Relaxed point defects in Ru6Al2Ti6Bi2K (Amm2)

Each is one defect in a periodic cell, named by the atoms that it adds and removes. Nearby atoms may have rearranged, and its site needn't be the most stable one. Unless it was free, the lattice is the bulk crystal's, which may come from another functional.

One interstitial He atom (Al8Bi8HeK4Ru24Ti24), relaxed in r2SCAN with the lattice free:
69
Lattice="-8.7008 0 -0.0006 4.3505 -8.6825 -0.5555 17.4031 -14.0855 15.7472" pbc="T T T"
Ti -2.157 -8.695 0.843
Ti 2.202 -8.696 0.848
Al -4.328 -6.534 1.065
Al 0.023 -6.529 1.053
Ti -2.155 -4.354 1.117
Ti 2.199 -4.355 1.118
Al -4.328 -2.189 1.334
Al 0.022 -2.185 1.341
Ru 2.195 -10.974 2.375
Ru 6.55 -10.976 2.37
Ru 0.026 -8.799 2.464
Ru 4.372 -8.804 2.526
Ru -2.15 -6.628 2.647
Ru 2.195 -6.631 2.653
Ru -4.329 -4.457 2.763
Ru 0.022 -4.462 2.754
Ti 0.021 -11.051 3.725
Ti 4.372 -11.101 3.7
Ti 2.14 -8.892 3.892
Ti 6.608 -8.89 3.872
Ti 0.021 -6.726 3.999
Ti 4.372 -6.677 3.986
Ti -2.153 -4.55 4.161
Ti 2.193 -4.549 4.162
Bi 4.367 -13.368 5.545
Bi 8.718 -13.343 5.543
Bi 4.397 -9.005 5.653
Bi -0.006 -9.015 5.863
K 10.871 -15.663 7.302
K 6.54 -15.498 7.31
K 10.892 -11.456 7.568
K 6.52 -11.292 7.581
He 2.344 -9.136 7.725
Bi 8.718 -13.583 9.324
Bi 13.069 -13.613 9.336
Bi 8.697 -9.258 9.594
Bi 4.401 -9.266 9.786
Ti 10.951 -18.067 11.045
Ti 15.205 -18.066 11.026
Ti 13.074 -15.898 11.125
Ti 8.724 -15.84 11.15
Ti 6.552 -13.725 11.309
Ti 10.893 -13.724 11.308
Ti 13.075 -11.601 11.42
Ti 8.724 -11.549 11.404
Ru 13.078 -18.156 12.415
Ru 17.425 -18.151 12.359
Ru 10.903 -15.978 12.513
Ru 15.248 -15.981 12.509
Ru 8.724 -13.812 12.688
Ru 13.075 -13.815 12.675
Ru 6.553 -11.644 12.79
Ru 10.897 -11.641 12.786
Ti 13.075 -20.43 13.907
Ti 17.425 -20.428 13.895
Al 10.894 -18.254 13.961
Al 15.258 -18.253 13.957
Ti 13.075 -16.087 14.182
Ti 17.425 -16.091 14.176
Al 10.9 -13.912 14.243
Al 15.249 -13.913 14.244
Ru 13.075 -22.692 15.19
Ru 17.426 -22.69 15.172
Ru 15.25 -20.519 15.314
Ru 19.601 -20.52 15.316
Ru 17.425 -18.349 15.442
Ru 13.076 -18.35 15.457
Ru 10.897 -16.179 15.593
Ru 15.253 -16.179 15.593
